Relaxed structures from a DFT study of the reaction Sn (adatom) + Si (top layer) → Sn (top layer) + Si (adatom) (incorporation of an adatom) on clean Si(001)-2×1, strained by +3.0% in its plane

They can include metastable forms and reference structures, such as a clean host or a free molecule. Learned potentials proposed many of the starting structures, and made any amorphous part.

A slab (H32Si112Sn), relaxed in r2SCAN+rVV10 with the first 64 atoms held:
145
Lattice="15.836 0 0 0 15.836 0 0 0 22.5" pbc="T T F"
H 1.98 0.826 6
H 5.939 0.826 6
H 9.898 0.826 6
H 13.857 0.826 6
H 1.98 3.134 6
H 5.939 3.134 6
H 9.898 3.134 6
H 13.857 3.134 6
H 1.98 4.785 6
H 5.939 4.785 6
H 9.898 4.785 6
H 13.857 4.785 6
H 1.98 7.093 6
H 5.939 7.093 6
H 9.898 7.093 6
H 13.857 7.093 6
H 1.98 8.743 6
H 5.939 8.743 6
H 9.898 8.743 6
H 13.857 8.743 6
H 1.98 11.052 6
H 5.939 11.052 6
H 9.898 11.052 6
H 13.857 11.052 6
H 1.98 12.703 6
H 5.939 12.703 6
H 9.898 12.703 6
H 13.857 12.703 6
H 1.98 15.011 6
H 5.939 15.011 6
H 9.898 15.011 6
H 13.857 15.011 6
Si 1.98 1.98 6.943
Si 5.939 1.98 6.943
Si 9.898 1.98 6.943
Si 13.857 1.98 6.943
Si 1.98 5.939 6.943
Si 5.939 5.939 6.943
Si 9.898 5.939 6.943
Si 13.857 5.939 6.943
Si 1.98 9.898 6.943
Si 5.939 9.898 6.943
Si 9.898 9.898 6.943
Si 13.857 9.898 6.943
Si 1.98 13.857 6.943
Si 5.939 13.857 6.943
Si 9.898 13.857 6.943
Si 13.857 13.857 6.943
Si 0 1.98 8.273
Si 3.959 1.98 8.273
Si 7.918 1.98 8.273
Si 11.877 1.98 8.273
Si 0 5.939 8.273
Si 3.959 5.939 8.273
Si 7.918 5.939 8.273
Si 11.877 5.939 8.273
Si 0 9.898 8.273
Si 3.959 9.898 8.273
Si 7.918 9.898 8.273
Si 11.877 9.898 8.273
Si 0 13.857 8.273
Si 3.959 13.857 8.273
Si 7.918 13.857 8.273
Si 11.877 13.857 8.273
Si 7.861 0.002 9.59
Si 4.001 3.968 9.57
Si 7.916 3.959 9.616
Si 11.933 3.961 9.61
Si 15.829 3.961 9.592
Si 3.991 7.913 9.616
Si 7.864 7.913 9.611
Si 11.879 7.911 9.621
Si 15.784 7.919 9.59
Si 4.019 11.882 9.593
Si 7.905 11.88 9.615
Si 11.917 11.883 9.619
Si 15.824 11.878 9.596
Si 3.954 15.825 9.58
Si 11.898 15.834 9.597
Si 15.781 15.834 9.586
Si 9.872 0.016 10.813
Si 2.014 3.962 10.814
Si 1.953 7.917 10.818
Si 2.014 11.876 10.817
Si 1.943 15.834 10.817
Si 9.944 3.985 10.878
Si 9.853 7.885 10.872
Si 9.912 11.871 10.885
Si 13.846 -0.001 11.016
Si 5.931 3.985 10.976
Si 13.902 3.967 11.016
Si 13.843 7.919 11.02
Si 5.959 11.883 11.032
Si 13.889 11.878 11.024
Si 5.886 15.811 10.982
Si 5.932 7.899 11.07
Si 1.991 1.982 12.093
Si 9.958 1.967 12.122
Si 1.991 5.938 12.104
Si 1.984 9.897 12.101
Si 1.981 13.855 12.101
Si 9.853 5.938 12.229
Si 9.867 9.867 12.164
Si 9.872 13.904 12.151
Si 5.851 1.982 12.266
Si 13.922 1.98 12.381
Si 13.889 5.945 12.398
Si 5.935 9.915 12.419
Si 13.872 9.899 12.404
Si 5.92 13.871 12.42
Si 13.888 13.86 12.402
Si 5.964 5.888 12.455
Si 7.931 1.967 13.37
Si 0.158 1.883 13.612
Si 3.842 2.079 13.604
Si 11.864 2.099 13.61
Si 3.841 5.826 13.618
Si 11.821 5.879 13.637
Si 0.144 6.038 13.617
Si 0.135 9.801 13.616
Si 3.832 9.998 13.617
Si 11.778 9.955 13.612
Si 3.824 13.757 13.623
Si 11.791 13.788 13.61
Si 0.141 13.96 13.627
Si 7.998 9.848 13.67
Si 7.993 14.003 13.691
Si 8.025 5.808 13.758
Si 2.96 0.004 14.321
Si 11.056 0.059 14.342
Si 1.029 3.961 14.326
Si 2.966 7.911 14.325
Si 1.014 11.879 14.331
Si 8.895 11.915 14.323
Si 10.986 7.894 14.445
Si 8.857 3.759 14.736
Si 8.73 0.186 14.79
Si 11.132 11.882 14.902
Si 0.736 0.008 14.984
Si 3.253 3.949 14.978
Si 11.242 3.955 14.965
Si 0.74 7.92 14.967
Si 3.238 11.875 14.984
Sn 8.513 7.873 15.46
Si 7.574 2.034 15.754

A slab (H32Si112Sn), relaxed in r2SCAN+rVV10 with the first 64 atoms held:
145
Lattice="15.836 0 0 0 15.836 0 0 0 22.5" pbc="T T F"
H 1.98 0.826 6
H 5.939 0.826 6
H 9.898 0.826 6
H 13.857 0.826 6
H 1.98 3.134 6
H 5.939 3.134 6
H 9.898 3.134 6
H 13.857 3.134 6
H 1.98 4.785 6
H 5.939 4.785 6
H 9.898 4.785 6
H 13.857 4.785 6
H 1.98 7.093 6
H 5.939 7.093 6
H 9.898 7.093 6
H 13.857 7.093 6
H 1.98 8.743 6
H 5.939 8.743 6
H 9.898 8.743 6
H 13.857 8.743 6
H 1.98 11.052 6
H 5.939 11.052 6
H 9.898 11.052 6
H 13.857 11.052 6
H 1.98 12.703 6
H 5.939 12.703 6
H 9.898 12.703 6
H 13.857 12.703 6
H 1.98 15.011 6
H 5.939 15.011 6
H 9.898 15.011 6
H 13.857 15.011 6
Si 1.98 1.98 6.943
Si 5.939 1.98 6.943
Si 9.898 1.98 6.943
Si 13.857 1.98 6.943
Si 1.98 5.939 6.943
Si 5.939 5.939 6.943
Si 9.898 5.939 6.943
Si 13.857 5.939 6.943
Si 1.98 9.898 6.943
Si 5.939 9.898 6.943
Si 9.898 9.898 6.943
Si 13.857 9.898 6.943
Si 1.98 13.857 6.943
Si 5.939 13.857 6.943
Si 9.898 13.857 6.943
Si 13.857 13.857 6.943
Si 0 1.98 8.273
Si 3.959 1.98 8.273
Si 7.918 1.98 8.273
Si 11.877 1.98 8.273
Si 0 5.939 8.273
Si 3.959 5.939 8.273
Si 7.918 5.939 8.273
Si 11.877 5.939 8.273
Si 0 9.898 8.273
Si 3.959 9.898 8.273
Si 7.918 9.898 8.273
Si 11.877 9.898 8.273
Si 0 13.857 8.273
Si 3.959 13.857 8.273
Si 7.918 13.857 8.273
Si 11.877 13.857 8.273
Si 7.877 0.002 9.6
Si 3.996 3.968 9.568
Si 7.906 3.964 9.602
Si 11.925 3.963 9.607
Si 15.826 3.961 9.591
Si 3.989 7.914 9.613
Si 7.864 7.912 9.612
Si 11.878 7.91 9.619
Si 15.786 7.919 9.588
Si 4.021 11.883 9.596
Si 7.91 11.877 9.618
Si 11.909 11.882 9.626
Si 15.822 11.878 9.599
Si 3.96 15.825 9.581
Si 11.901 15.833 9.596
Si 15.786 15.832 9.585
Si 9.893 0.006 10.837
Si 2.01 3.961 10.814
Si 1.953 7.919 10.817
Si 2.014 11.877 10.818
Si 1.949 15.833 10.817
Si 9.922 3.981 10.859
Si 9.855 7.889 10.875
Si 9.907 11.874 10.905
Si 5.927 3.987 10.97
Si 13.894 3.961 11.012
Si 13.845 7.923 11.013
Si 5.964 11.888 11.037
Si 13.884 11.88 11.029
Si 5.895 15.811 10.984
Si 13.852 15.827 11.011
Si 5.93 7.906 11.066
Si 1.994 1.98 12.093
Si 9.965 1.986 12.106
Si 1.987 5.939 12.1
Si 1.984 9.898 12.101
Si 1.986 13.856 12.104
Si 9.835 5.924 12.209
Si 9.859 9.861 12.175
Si 9.896 13.896 12.181
Si 5.859 1.986 12.26
Si 13.924 1.973 12.371
Si 5.95 5.895 12.443
Si 13.902 5.945 12.383
Si 5.936 9.917 12.421
Si 13.877 9.895 12.403
Si 5.939 13.876 12.431
Si 13.88 13.859 12.41
Si 7.945 1.96 13.355
Si 0.157 1.877 13.609
Si 11.851 1.981 13.566
Si 3.848 2.076 13.602
Si 3.835 5.829 13.616
Si 11.823 5.925 13.599
Si 0.146 6.039 13.619
Si 0.137 9.8 13.618
Si 11.785 9.945 13.618
Si 3.832 9.999 13.618
Si 3.833 13.76 13.623
Si 11.787 13.812 13.621
Si 0.14 13.961 13.622
Si 8.006 5.838 13.749
Si 7.994 9.849 13.679
Si 8.019 14.012 13.707
Si 2.961 0.004 14.323
Si 1.025 3.957 14.321
Si 2.962 7.914 14.326
Si 1.014 11.881 14.33
Si 8.9 11.915 14.325
Si 10.944 7.916 14.455
Si 11.163 0.012 14.636
Si 11.111 3.932 14.661
Si 8.798 0.193 14.788
Si 8.737 3.769 14.753
Si 11.136 11.878 14.857
Si 0.734 0.005 14.984
Si 3.25 3.948 14.97
Si 0.737 7.92 14.975
Si 3.238 11.877 14.98
Sn 8.475 7.88 15.469
Si 7.542 1.968 15.738

A slab (H32Si112Sn), relaxed in r2SCAN+rVV10 with the first 64 atoms held:
145
Lattice="15.836 0 0 0 15.836 0 0 0 22.5" pbc="T T F"
H 1.98 0.826 6
H 5.939 0.826 6
H 9.898 0.826 6
H 13.857 0.826 6
H 1.98 3.134 6
H 5.939 3.134 6
H 9.898 3.134 6
H 13.857 3.134 6
H 1.98 4.785 6
H 5.939 4.785 6
H 9.898 4.785 6
H 13.857 4.785 6
H 1.98 7.093 6
H 5.939 7.093 6
H 9.898 7.093 6
H 13.857 7.093 6
H 1.98 8.743 6
H 5.939 8.743 6
H 9.898 8.743 6
H 13.857 8.743 6
H 1.98 11.052 6
H 5.939 11.052 6
H 9.898 11.052 6
H 13.857 11.052 6
H 1.98 12.703 6
H 5.939 12.703 6
H 9.898 12.703 6
H 13.857 12.703 6
H 1.98 15.011 6
H 5.939 15.011 6
H 9.898 15.011 6
H 13.857 15.011 6
Si 1.98 1.98 6.943
Si 5.939 1.98 6.943
Si 9.898 1.98 6.943
Si 13.857 1.98 6.943
Si 1.98 5.939 6.943
Si 5.939 5.939 6.943
Si 9.898 5.939 6.943
Si 13.857 5.939 6.943
Si 1.98 9.898 6.943
Si 5.939 9.898 6.943
Si 9.898 9.898 6.943
Si 13.857 9.898 6.943
Si 1.98 13.857 6.943
Si 5.939 13.857 6.943
Si 9.898 13.857 6.943
Si 13.857 13.857 6.943
Si 0 1.98 8.273
Si 3.959 1.98 8.273
Si 7.918 1.98 8.273
Si 11.877 1.98 8.273
Si 0 5.939 8.273
Si 3.959 5.939 8.273
Si 7.918 5.939 8.273
Si 11.877 5.939 8.273
Si 0 9.898 8.273
Si 3.959 9.898 8.273
Si 7.918 9.898 8.273
Si 11.877 9.898 8.273
Si 0 13.857 8.273
Si 3.959 13.857 8.273
Si 7.918 13.857 8.273
Si 11.877 13.857 8.273
Si 3.966 0.004 9.593
Si 15.79 0.011 9.574
Si 4.014 3.957 9.59
Si 7.92 3.957 9.625
Si 11.92 3.959 9.618
Si 15.811 3.953 9.611
Si 3.977 7.918 9.6
Si 7.872 7.926 9.614
Si 11.894 7.923 9.609
Si 15.779 7.92 9.595
Si 0.006 11.869 9.578
Si 4.012 11.88 9.583
Si 7.902 11.869 9.607
Si 11.929 11.875 9.597
Si 7.856 15.834 9.602
Si 11.879 15.829 9.608
Si 1.944 0.007 10.814
Si 2.01 3.956 10.819
Si 1.95 7.916 10.817
Si 2.014 11.88 10.817
Si 9.926 11.853 10.845
Si 9.938 3.948 10.901
Si 9.884 7.926 10.861
Si 9.852 15.82 10.853
Si 5.893 0.015 11.018
Si 13.856 0.029 10.983
Si 5.953 3.956 11.021
Si 5.911 7.917 11.036
Si 13.834 7.92 11.034
Si 5.943 11.888 11.009
Si 13.909 11.86 10.977
Si 13.867 3.937 11.053
Si 1.972 1.98 12.108
Si 1.979 5.937 12.101
Si 1.98 9.898 12.096
Si 9.825 13.818 12.133
Si 1.965 13.862 12.095
Si 9.911 1.942 12.191
Si 9.878 5.964 12.172
Si 9.902 9.897 12.182
Si 13.94 13.865 12.27
Si 5.928 1.987 12.414
Si 5.93 5.925 12.409
Si 13.871 5.935 12.409
Si 5.907 9.922 12.389
Si 13.886 9.917 12.405
Si 5.878 13.869 12.381
Si 13.831 1.947 12.456
Si 11.856 13.888 13.37
Si 0.118 1.87 13.623
Si 8.013 1.859 13.637
Si 3.825 2.079 13.622
Si 3.828 5.837 13.617
Si 11.791 5.884 13.636
Si 0.133 6.033 13.617
Si 0.14 9.8 13.614
Si 7.981 9.906 13.616
Si 3.82 10.006 13.616
Si 3.803 13.77 13.608
Si 0.114 13.963 13.606
Si 7.924 14.056 13.631
Si 11.735 1.896 13.726
Si 7.997 6.007 13.655
Si 11.827 10.022 13.683
Si 8.748 12.005 14.245
Si 2.929 0.009 14.331
Si 1 3.949 14.331
Si 8.865 3.93 14.294
Si 2.953 7.918 14.323
Si 0.996 11.888 14.315
Si 10.991 7.956 14.473
Si 11.091 3.933 14.838
Si 11.066 12.074 14.765
Si 10.904 15.664 14.774
Si 3.224 3.959 14.974
Si 0.728 7.917 14.969
Si 3.217 11.89 14.965
Si 0.702 15.83 14.984
Si 8.518 0.008 15.073
Sn 8.488 7.968 15.451
Si 12.213 13.923 15.755

A slab (H32Si112Sn), relaxed in r2SCAN+rVV10 with the first 64 atoms held:
145
Lattice="15.836 0 0 0 15.836 0 0 0 22.5" pbc="T T F"
H 1.98 0.826 6
H 5.939 0.826 6
H 9.898 0.826 6
H 13.857 0.826 6
H 1.98 3.134 6
H 5.939 3.134 6
H 9.898 3.134 6
H 13.857 3.134 6
H 1.98 4.785 6
H 5.939 4.785 6
H 9.898 4.785 6
H 13.857 4.785 6
H 1.98 7.093 6
H 5.939 7.093 6
H 9.898 7.093 6
H 13.857 7.093 6
H 1.98 8.743 6
H 5.939 8.743 6
H 9.898 8.743 6
H 13.857 8.743 6
H 1.98 11.052 6
H 5.939 11.052 6
H 9.898 11.052 6
H 13.857 11.052 6
H 1.98 12.703 6
H 5.939 12.703 6
H 9.898 12.703 6
H 13.857 12.703 6
H 1.98 15.011 6
H 5.939 15.011 6
H 9.898 15.011 6
H 13.857 15.011 6
Si 1.98 1.98 6.943
Si 5.939 1.98 6.943
Si 9.898 1.98 6.943
Si 13.857 1.98 6.943
Si 1.98 5.939 6.943
Si 5.939 5.939 6.943
Si 9.898 5.939 6.943
Si 13.857 5.939 6.943
Si 1.98 9.898 6.943
Si 5.939 9.898 6.943
Si 9.898 9.898 6.943
Si 13.857 9.898 6.943
Si 1.98 13.857 6.943
Si 5.939 13.857 6.943
Si 9.898 13.857 6.943
Si 13.857 13.857 6.943
Si 0 1.98 8.273
Si 3.959 1.98 8.273
Si 7.918 1.98 8.273
Si 11.877 1.98 8.273
Si 0 5.939 8.273
Si 3.959 5.939 8.273
Si 7.918 5.939 8.273
Si 11.877 5.939 8.273
Si 0 9.898 8.273
Si 3.959 9.898 8.273
Si 7.918 9.898 8.273
Si 11.877 9.898 8.273
Si 0 13.857 8.273
Si 3.959 13.857 8.273
Si 7.918 13.857 8.273
Si 11.877 13.857 8.273
Si 3.971 0.001 9.601
Si 7.857 0.001 9.597
Si 15.774 0.001 9.596
Si 4.019 3.956 9.591
Si 7.902 3.964 9.607
Si 11.929 3.961 9.602
Si 15.829 3.954 9.596
Si 3.979 7.921 9.597
Si 7.866 7.916 9.608
Si 11.887 7.918 9.611
Si 15.79 7.923 9.582
Si 4.014 11.883 9.585
Si 7.912 11.868 9.618
Si 11.925 11.87 9.611
Si 15.821 11.88 9.601
Si 11.894 15.834 9.598
Si 1.943 0.002 10.82
Si 2.016 3.957 10.819
Si 9.926 3.973 10.842
Si 1.953 7.923 10.814
Si 2.013 11.884 10.817
Si 9.87 15.825 10.815
Si 9.868 7.893 10.859
Si 9.934 11.818 10.877
Si 5.907 0.003 11.033
Si 13.828 0 11.033
Si 5.956 3.963 11.028
Si 13.89 3.952 11.016
Si 5.91 7.933 11.032
Si 13.852 7.937 11
Si 5.948 11.889 11.015
Si 13.883 11.885 11.031
Si 1.977 1.98 12.106
Si 9.866 1.974 12.096
Si 1.99 5.942 12.095
Si 1.979 9.902 12.096
Si 9.879 13.841 12.12
Si 1.974 13.86 12.106
Si 9.872 5.931 12.165
Si 9.863 9.831 12.21
Si 13.92 5.954 12.35
Si 5.939 1.982 12.419
Si 13.858 1.982 12.42
Si 5.926 5.945 12.4
Si 5.918 9.932 12.397
Si 13.878 9.901 12.402
Si 5.929 13.86 12.412
Si 13.853 13.863 12.423
Si 0.127 1.878 13.629
Si 8.057 1.853 13.613
Si 11.725 2.021 13.609
Si 3.831 2.079 13.623
Si 3.834 5.842 13.612
Si 7.998 5.92 13.63
Si 11.864 5.932 13.564
Si 0.147 6.044 13.604
Si 0.135 9.804 13.612
Si 3.826 10.01 13.609
Si 3.826 13.764 13.621
Si 11.744 13.765 13.626
Si 0.124 13.962 13.627
Si 8.021 13.962 13.632
Si 7.952 9.846 13.678
Si 11.81 9.954 13.658
Si 2.943 0.004 14.335
Si 1.01 3.958 14.321
Si 2.956 7.926 14.316
Si 1.009 11.885 14.328
Si 8.862 11.881 14.289
Si 10.812 15.813 14.357
Si 11.026 7.911 14.48
Si 8.543 3.898 14.696
Si 11.182 4.034 14.802
Si 11.105 11.863 14.935
Si 0.717 0.001 14.997
Si 3.233 3.964 14.973
Si 0.732 7.923 14.966
Si 3.232 11.882 14.979
Si 8.588 15.828 15.012
Sn 8.54 7.827 15.506
Si 9.723 4.993 16.313

A slab (H32Si112Sn), relaxed in r2SCAN+rVV10 with the first 64 atoms held:
145
Lattice="15.836 0 0 0 15.836 0 0 0 22.5" pbc="T T F"
H 1.98 0.826 6
H 5.939 0.826 6
H 9.898 0.826 6
H 13.857 0.826 6
H 1.98 3.134 6
H 5.939 3.134 6
H 9.898 3.134 6
H 13.857 3.134 6
H 1.98 4.785 6
H 5.939 4.785 6
H 9.898 4.785 6
H 13.857 4.785 6
H 1.98 7.093 6
H 5.939 7.093 6
H 9.898 7.093 6
H 13.857 7.093 6
H 1.98 8.743 6
H 5.939 8.743 6
H 9.898 8.743 6
H 13.857 8.743 6
H 1.98 11.052 6
H 5.939 11.052 6
H 9.898 11.052 6
H 13.857 11.052 6
H 1.98 12.703 6
H 5.939 12.703 6
H 9.898 12.703 6
H 13.857 12.703 6
H 1.98 15.011 6
H 5.939 15.011 6
H 9.898 15.011 6
H 13.857 15.011 6
Si 1.98 1.98 6.943
Si 5.939 1.98 6.943
Si 9.898 1.98 6.943
Si 13.857 1.98 6.943
Si 1.98 5.939 6.943
Si 5.939 5.939 6.943
Si 9.898 5.939 6.943
Si 13.857 5.939 6.943
Si 1.98 9.898 6.943
Si 5.939 9.898 6.943
Si 9.898 9.898 6.943
Si 13.857 9.898 6.943
Si 1.98 13.857 6.943
Si 5.939 13.857 6.943
Si 9.898 13.857 6.943
Si 13.857 13.857 6.943
Si 0 1.98 8.273
Si 3.959 1.98 8.273
Si 7.918 1.98 8.273
Si 11.877 1.98 8.273
Si 0 5.939 8.273
Si 3.959 5.939 8.273
Si 7.918 5.939 8.273
Si 11.877 5.939 8.273
Si 0 9.898 8.273
Si 3.959 9.898 8.273
Si 7.918 9.898 8.273
Si 11.877 9.898 8.273
Si 0 13.857 8.273
Si 3.959 13.857 8.273
Si 7.918 13.857 8.273
Si 11.877 13.857 8.273
Si 3.97 0 9.601
Si 7.858 -0.001 9.592
Si 11.895 0.001 9.602
Si 15.779 0 9.598
Si 4.008 3.96 9.599
Si 7.91 3.962 9.606
Si 11.927 3.959 9.595
Si 15.829 3.959 9.604
Si 3.981 7.916 9.603
Si 7.854 7.918 9.599
Si 11.887 7.919 9.606
Si 15.785 7.917 9.594
Si 4.014 11.88 9.591
Si 7.906 11.87 9.613
Si 11.931 11.873 9.603
Si 15.821 11.881 9.593
Si 1.946 0.01 10.828
Si 9.865 -0.001 10.815
Si 9.934 3.985 10.848
Si 1.955 7.916 10.822
Si 9.858 7.918 10.828
Si 2.006 11.89 10.812
Si 2.009 3.98 10.851
Si 9.933 11.847 10.851
Si 13.835 0 11.038
Si 5.96 3.946 11.013
Si 13.879 3.941 11.006
Si 5.916 7.909 11.043
Si 13.839 7.913 11.018
Si 5.951 11.876 11.028
Si 13.889 11.884 11.023
Si 5.913 15.832 11.025
Si 1.988 1.988 12.118
Si 9.902 1.98 12.106
Si 2.007 5.968 12.145
Si 2.004 9.904 12.076
Si 1.987 13.864 12.108
Si 9.9 13.853 12.107
Si 9.876 5.971 12.151
Si 9.878 9.862 12.157
Si 5.943 1.971 12.404
Si 13.864 1.983 12.422
Si 5.936 5.902 12.4
Si 13.842 5.914 12.368
Si 5.919 9.907 12.416
Si 13.867 9.899 12.393
Si 5.941 13.857 12.411
Si 13.861 13.856 12.421
Si 0.136 1.905 13.633
Si 8.043 1.863 13.615
Si 3.852 2.094 13.622
Si 11.757 2.081 13.622
Si 3.854 5.874 13.625
Si 11.783 5.858 13.618
Si 0.076 5.98 13.599
Si 7.996 5.975 13.645
Si 0.151 9.873 13.574
Si 3.796 9.967 13.601
Si 11.789 9.967 13.627
Si 3.841 13.771 13.619
Si 11.755 13.752 13.623
Si 0.133 13.97 13.625
Si 8.044 13.965 13.618
Si 7.992 9.848 13.655
Si 2.974 0.02 14.327
Si 10.882 -0.001 14.336
Si 8.918 3.934 14.295
Si 1.048 11.914 14.34
Si 8.916 11.891 14.298
Si 1.059 3.969 14.358
Si 11.014 7.911 14.451
Si 3.313 7.918 14.749
Si 0.726 7.918 14.798
Si 0.747 0.016 14.965
Si 3.289 3.977 15.007
Si 11.148 3.969 14.969
Si 3.266 11.87 14.954
Si 11.147 11.861 14.969
Si 8.653 15.833 14.971
Sn 8.508 7.907 15.466
Si 2.055 6.978 16.419

A slab (H32Si112Sn), relaxed in r2SCAN+rVV10 with the first 64 atoms held:
145
Lattice="15.836 0 0 0 15.836 0 0 0 22.5" pbc="T T F"
H 1.98 0.826 6
H 5.939 0.826 6
H 9.898 0.826 6
H 13.857 0.826 6
H 1.98 3.134 6
H 5.939 3.134 6
H 9.898 3.134 6
H 13.857 3.134 6
H 1.98 4.785 6
H 5.939 4.785 6
H 9.898 4.785 6
H 13.857 4.785 6
H 1.98 7.093 6
H 5.939 7.093 6
H 9.898 7.093 6
H 13.857 7.093 6
H 1.98 8.743 6
H 5.939 8.743 6
H 9.898 8.743 6
H 13.857 8.743 6
H 1.98 11.052 6
H 5.939 11.052 6
H 9.898 11.052 6
H 13.857 11.052 6
H 1.98 12.703 6
H 5.939 12.703 6
H 9.898 12.703 6
H 13.857 12.703 6
H 1.98 15.011 6
H 5.939 15.011 6
H 9.898 15.011 6
H 13.857 15.011 6
Si 1.98 1.98 6.943
Si 5.939 1.98 6.943
Si 9.898 1.98 6.943
Si 13.857 1.98 6.943
Si 1.98 5.939 6.943
Si 5.939 5.939 6.943
Si 9.898 5.939 6.943
Si 13.857 5.939 6.943
Si 1.98 9.898 6.943
Si 5.939 9.898 6.943
Si 9.898 9.898 6.943
Si 13.857 9.898 6.943
Si 1.98 13.857 6.943
Si 5.939 13.857 6.943
Si 9.898 13.857 6.943
Si 13.857 13.857 6.943
Si 0 1.98 8.273
Si 3.959 1.98 8.273
Si 7.918 1.98 8.273
Si 11.877 1.98 8.273
Si 0 5.939 8.273
Si 3.959 5.939 8.273
Si 7.918 5.939 8.273
Si 11.877 5.939 8.273
Si 0 9.898 8.273
Si 3.959 9.898 8.273
Si 7.918 9.898 8.273
Si 11.877 9.898 8.273
Si 0 13.857 8.273
Si 3.959 13.857 8.273
Si 7.918 13.857 8.273
Si 11.877 13.857 8.273
Si 3.969 0 9.604
Si 11.897 0 9.602
Si 15.79 0.002 9.606
Si 3.995 3.959 9.604
Si 7.908 3.962 9.605
Si 11.925 3.959 9.593
Si 15.826 3.96 9.603
Si 3.986 7.919 9.598
Si 7.861 7.92 9.593
Si 11.89 7.92 9.603
Si 15.791 7.917 9.595
Si 4.01 11.879 9.593
Si 7.905 11.87 9.613
Si 11.928 11.872 9.601
Si 15.819 11.879 9.593
Si 7.86 15.834 9.591
Si 9.932 3.984 10.847
Si 1.966 7.921 10.82
Si 9.862 7.919 10.826
Si 2 11.878 10.817
Si 9.866 15.833 10.814
Si 1.956 0.011 10.851
Si 1.995 3.981 10.863
Si 9.933 11.847 10.851
Si 5.955 3.946 11.008
Si 13.874 3.939 11.003
Si 5.924 7.921 11.03
Si 13.84 7.916 11.015
Si 5.949 11.877 11.028
Si 13.885 11.88 11.018
Si 5.914 15.827 11.022
Si 13.838 15.834 11.037
Si 1.972 1.997 12.145
Si 9.9 1.979 12.105
Si 1.98 5.974 12.137
Si 9.879 5.972 12.147
Si 2.004 9.897 12.084
Si 1.995 13.853 12.113
Si 9.899 13.853 12.107
Si 9.879 9.862 12.156
Si 5.957 1.969 12.397
Si 13.853 1.981 12.418
Si 5.96 5.915 12.375
Si 13.837 5.917 12.358
Si 5.92 9.908 12.416
Si 13.867 9.9 12.392
Si 13.855 13.848 12.413
Si 5.939 13.856 12.415
Si 0.114 1.935 13.634
Si 8.047 1.858 13.618
Si 3.87 2.031 13.611
Si 11.752 2.079 13.619
Si 11.783 5.859 13.614
Si 0.069 5.969 13.569
Si 3.88 5.966 13.581
Si 8.004 5.98 13.642
Si 0.145 9.867 13.588
Si 3.797 9.979 13.609
Si 11.79 9.97 13.627
Si 3.843 13.752 13.63
Si 11.754 13.751 13.623
Si 0.125 13.929 13.61
Si 8.043 13.966 13.62
Si 7.993 9.851 13.652
Si 8.916 3.933 14.291
Si 1.067 11.894 14.34
Si 8.916 11.894 14.299
Si 2.976 15.822 14.338
Si 10.881 15.833 14.336
Si 11.014 7.914 14.446
Si 0.837 3.98 14.564
Si 3.154 4.009 14.708
Si 3.291 7.942 14.747
Si 0.699 7.893 14.792
Si 0.744 0.003 14.882
Si 11.145 3.97 14.965
Si 3.284 11.864 14.996
Si 11.148 11.862 14.973
Si 8.651 15.831 14.981
Sn 8.51 7.912 15.463
Si 2.046 6.947 16.4
